Relaxed structures: R-3 NaBiO3(0001) on R-3 La4Ti3O12(0001)

1 cell of NaBiO3(0001) on 1 of La4Ti3O12(0001), with [2-1-10] along [1-210]; the film is strained by −0.5% and −0.5% in the plane and +0.4% along its normal. The learned potential PET-MAD placed the film on the substrate, for up to three pairs of terminations. DFT then relaxed up to 6 Å on each side of the interface, with the rest of the substrate held and the rest of the film rigid, and the same atoms of each slab alone.

The interface (8 Bi, 12 La, 8 Na, 60 O and 9 Ti atoms), relaxed in r2SCAN+rVV10:
97
Lattice="5.5496 0 0 -2.7748 4.8061 0 0 0 60.48" pbc="T T F"
La 0 3.211 7.644
O 3.93 0.423 7.673
O 1.173 1.196 7.674
O 3.224 3.193 7.674
Ti 2.774 1.603 8.454
La 5.548 0.001 9.581
O -1.185 2.112 9.793
O 1.534 2.727 9.787
O -0.358 4.768 9.784
Ti 0 3.204 10.925
O 0.339 1.615 11.979
O -1.54 3.713 11.982
O 1.22 4.294 11.971
La 2.775 1.602 12.078
Ti 0 0 13.261
O 1.602 0.502 14.077
O 4.314 1.136 14.077
O 2.409 3.168 14.077
La 0 3.204 14.379
La 2.775 1.602 16.077
O 0.366 1.638 16.379
O -1.539 3.67 16.379
O 1.173 4.304 16.379
Ti 0 0 17.195
La 0 3.204 18.378
O 1.549 0.525 18.496
O 4.321 1.079 18.496
O 2.454 3.202 18.496
Ti 2.775 1.602 19.575
O 3.095 0.002 20.655
O 1.229 2.125 20.655
O 4.001 2.679 20.655
La 0 0 20.772
Ti 0 3.204 21.955
O -0.366 1.566 22.771
O 1.602 3.706 22.771
O -1.235 4.34 22.771
La 2.775 1.602 23.073
La 0 0 24.771
O 3.141 0.036 25.073
O 1.236 2.068 25.073
O 3.948 2.702 25.073
Ti 0 3.204 25.889
La 2.775 1.602 27.071
O -0.324 1.598 27.186
O 1.552 3.725 27.186
O -1.227 4.287 27.187
Ti -2.775 4.806 28.257
O 4.004 0.497 29.347
O 1.203 1.089 29.348
O 3.117 3.217 29.347
La 0 3.203 29.479
Ti 2.775 1.602 30.658
O 2.345 0.006 31.47
O 4.372 2.026 31.47
O 1.61 2.772 31.47
La 0.001 0 31.689
Na 0.001 3.203 33.046
O 3.937 0.162 34.015
O 0.949 1.316 34.015
O 3.443 3.327 34.015
Bi 2.776 1.602 34.981
Bi -2.774 4.806 35.415
O 1.829 0.254 36.376
O 4.416 1.456 36.376
O 2.082 3.095 36.376
Na 0.001 3.204 37.392
Na 2.776 1.602 38.222
O 0.681 1.703 39.244
O -1.638 3.367 39.242
O 0.961 4.542 39.242
Bi 0.001 0 40.248
Bi 0.001 3.204 40.622
O -0.68 1.5 41.626
O 1.816 3.467 41.627
O -1.136 4.644 41.628
Na 2.775 1.602 42.627
Na 0.001 0 43.473
O 3.456 0.101 44.474
O 1.137 1.765 44.472
O 3.736 2.94 44.472
Bi 0.001 3.204 45.478
Bi 2.775 1.602 45.852
O -0.959 1.865 46.857
O 1.639 3.042 46.858
O -0.68 4.705 46.855
Na 0.001 0 47.857
Na 0.001 3.203 48.712
O 3.869 0.18 49.744
O 0.999 1.368 49.743
O 3.462 3.257 49.744
Bi 2.777 1.602 50.853
Bi 0.002 0 51.023
O 1.762 0.234 52.123
O 4.47 1.404 52.122
O 2.099 3.165 52.121
Na 0.001 3.202 52.877

The strained slab of R-3 NaBiO3(0001) alone (8 Bi, 8 Na and 24 O atoms), relaxed in r2SCAN+rVV10:
40
Lattice="5.5496 0 0 -2.7748 4.8061 0 0 0 33.6" pbc="T T F"
Na 0.002 3.204 6.976
O 3.86 0.196 7.726
O 1.018 1.367 7.726
O 3.452 3.243 7.726
Bi 2.777 1.602 8.821
Bi 0.002 0 8.995
O 1.776 0.233 10.103
O 4.463 1.421 10.103
O 2.092 3.154 10.102
Na 0.001 3.206 11.131
Na 2.776 1.604 11.998
O 0.682 1.705 12.991
O -1.637 3.369 12.989
O 0.962 4.543 12.989
Bi 0.001 0.002 13.995
Bi 0.001 3.206 14.369
O -0.68 1.502 15.372
O 1.817 3.469 15.374
O -1.135 4.645 15.375
Na 2.776 1.604 16.374
Na 0.001 0.002 17.22
O 3.456 0.103 18.221
O 1.137 1.767 18.219
O 3.736 2.941 18.219
Bi 0.001 3.206 19.224
Bi 2.776 1.604 19.599
O -0.958 1.867 20.604
O 1.64 3.043 20.605
O -0.68 4.706 20.602
Na 0.001 0.002 21.604
Na 0.001 3.204 22.459
O 3.87 0.182 23.491
O 1 1.37 23.49
O 3.463 3.259 23.491
Bi 2.777 1.604 24.6
Bi 0.003 0.002 24.77
O 1.762 0.235 25.87
O 4.471 1.405 25.869
O 2.1 3.167 25.868
Na 0.002 3.203 26.624
